Relaxed structures from a DFT study of interstitial H next to interstitial H in TiO2 (I41/amd)

They can include metastable forms, forms that only their symmetry keeps from distorting, and reference structures, such as a clean host or a free molecule. Many lattices were held, and may come from another functional. Learned potentials proposed many of the starting structures, and made any amorphous part.

A supercell with the defect (2 H, 108 O and 54 Ti atoms, charge +2), relaxed in r2SCAN:
164
Lattice="-3.7775 7.5551 9.5809 -7.5551 3.7775 -9.5809 -13.2214 -1.8888 4.7904" pbc="T T T"
O -15.108 2.805 -6.399
O -11.33 2.837 -6.387
O -7.561 2.832 -6.392
Ti -13.213 2.838 -5.989
Ti -5.694 2.848 -5.99
Ti -9.45 2.863 -5.991
O -13.246 4.723 -5.585
O -9.434 4.727 -5.576
O -17.007 2.828 -4.005
O -13.196 2.832 -3.996
O -9.449 2.837 -3.992
O -5.699 2.836 -3.99
O -9.443 6.618 -3.995
Ti -16.993 4.691 -3.588
Ti -13.229 4.716 -3.592
Ti -9.452 4.728 -3.594
O -15.112 4.717 -3.193
O -7.563 4.749 -3.175
O -11.334 4.75 -3.183
O -17.018 0.941 -1.61
O -13.265 0.929 -1.602
O -5.625 0.928 -1.597
O -1.872 0.947 -1.61
O -9.449 4.618 -1.6
O -20.768 4.725 -1.605
O -17 4.72 -1.613
O -13.23 4.737 -1.607
O -5.667 4.733 -1.597
O -13.22 8.487 -1.608
O -9.445 8.493 -1.607
O -9.446 1.263 -1.492
H -9.443 2.235 -1.374
Ti -11.483 0.915 -1.181
Ti -7.409 0.91 -1.176
Ti -3.715 0.941 -1.19
Ti -15.175 0.952 -1.196
Ti -18.886 4.728 -1.189
Ti -15.116 4.73 -1.195
Ti -11.344 4.73 -1.207
Ti -7.552 4.726 -1.2
Ti -11.333 8.495 -1.203
O -18.888 2.835 -0.784
O -15.127 2.835 -0.794
O -11.418 2.84 -0.797
O -7.475 2.837 -0.792
O -3.763 2.829 -0.786
O -18.874 6.615 -0.79
O -15.125 6.614 -0.792
O -11.323 6.602 -0.784
O -7.567 6.6 -0.782
O -11.333 10.382 -0.791
O -15.126 0.948 0.786
O -11.412 0.941 0.791
O -7.469 0.938 0.797
O -3.759 0.943 0.794
O -18.889 4.728 0.791
O -15.131 4.723 0.786
O -11.264 4.711 0.807
O -7.628 4.708 0.811
O -15.096 8.496 0.791
O -11.345 8.496 0.79
Ti -18.907 2.843 1.203
Ti -15.174 2.837 1.189
Ti -3.713 2.826 1.196
Ti -11.479 2.868 1.176
Ti -7.405 2.863 1.181
Ti -22.665 6.62 1.203
Ti -18.886 6.615 1.203
Ti -15.115 6.612 1.198
Ti -11.327 6.624 1.204
Ti -7.557 6.618 1.207
Ti -15.104 10.38 1.195
Ti -11.334 10.383 1.19
H -9.445 1.543 1.374
O -9.442 2.515 1.49
O -17.017 2.831 1.608
O -13.263 2.85 1.597
O -5.622 2.85 1.602
O -20.776 6.617 1.605
O -17 6.622 1.607
O -13.218 6.582 1.606
O -9.446 6.636 1.613
O -13.22 10.39 1.614
O -11.313 2.869 3.14
O -7.572 2.873 3.143
O -11.325 -0.972 3.175
O -15.112 2.828 3.186
O -3.77 2.826 3.194
O -18.888 6.601 3.186
O -15.108 6.615 3.186
O -11.335 6.619 3.19
O -7.556 6.614 3.189
Ti -13.203 -0.953 3.587
Ti -9.436 -0.949 3.594
Ti -17.002 2.831 3.612
Ti -13.233 2.82 3.613
Ti -5.655 2.841 3.621
Ti -1.883 2.849 3.607
Ti -20.777 6.602 3.585
Ti -17 6.599 3.59
Ti -13.225 6.578 3.581
Ti -9.447 6.614 3.589
Ti -5.668 6.611 3.59
Ti -9.444 2.843 3.67
O -13.189 0.941 3.989
O -9.44 0.94 3.992
O -16.99 4.721 4.001
O -13.22 4.719 3.998
O -9.445 4.727 3.985
O -5.656 4.725 3.998
O -20.779 8.492 3.995
O -16.994 8.497 4.007
O -13.222 8.499 4.014
O -9.446 8.506 4.012
O -13.22 -0.946 5.574
O -16.986 2.831 5.582
O -13.22 2.826 5.569
O -9.442 2.833 5.567
O -5.673 2.835 5.573
O -20.775 6.606 5.581
O -17.008 6.608 5.582
O -13.221 6.605 5.595
O -9.447 6.613 5.582
O -5.673 6.61 5.579
Ti -13.222 8.489 5.911
Ti -13.194 0.929 5.99
Ti -16.997 4.721 5.991
Ti -13.218 4.714 5.991
Ti -5.665 4.734 5.99
Ti -9.44 4.755 6.002
Ti -20.782 8.484 5.974
Ti -17.01 8.492 5.96
Ti -9.433 8.513 5.966
O -15.092 0.949 6.401
O -11.327 0.946 6.392
O -18.892 4.697 6.393
O -15.109 4.718 6.392
O -11.331 4.711 6.39
O -7.557 4.718 6.394
O -3.777 4.729 6.394
O -22.673 8.496 6.396
O -18.895 8.506 6.388
O -15.093 8.458 6.437
O -11.353 8.461 6.441
O -7.554 8.503 6.393
O -16.995 4.747 7.979
O -13.22 4.697 7.968
O -9.447 4.751 7.974
Ti -15.109 4.716 8.372
Ti -11.34 4.71 8.377
Ti -7.549 4.719 8.383
O -15.111 2.839 8.79
O -18.9 6.612 8.788
O -15.037 6.624 8.77
O -11.4 6.622 8.773
O -7.535 6.609 8.795
O -15.099 4.733 10.363
O -11.342 4.731 10.366
Ti -18.885 6.612 10.759
Ti -15.113 6.607 10.781
Ti -11.321 6.603 10.788
O -16.999 6.6 11.177
O -9.434 6.598 11.188
O -13.216 6.716 11.181
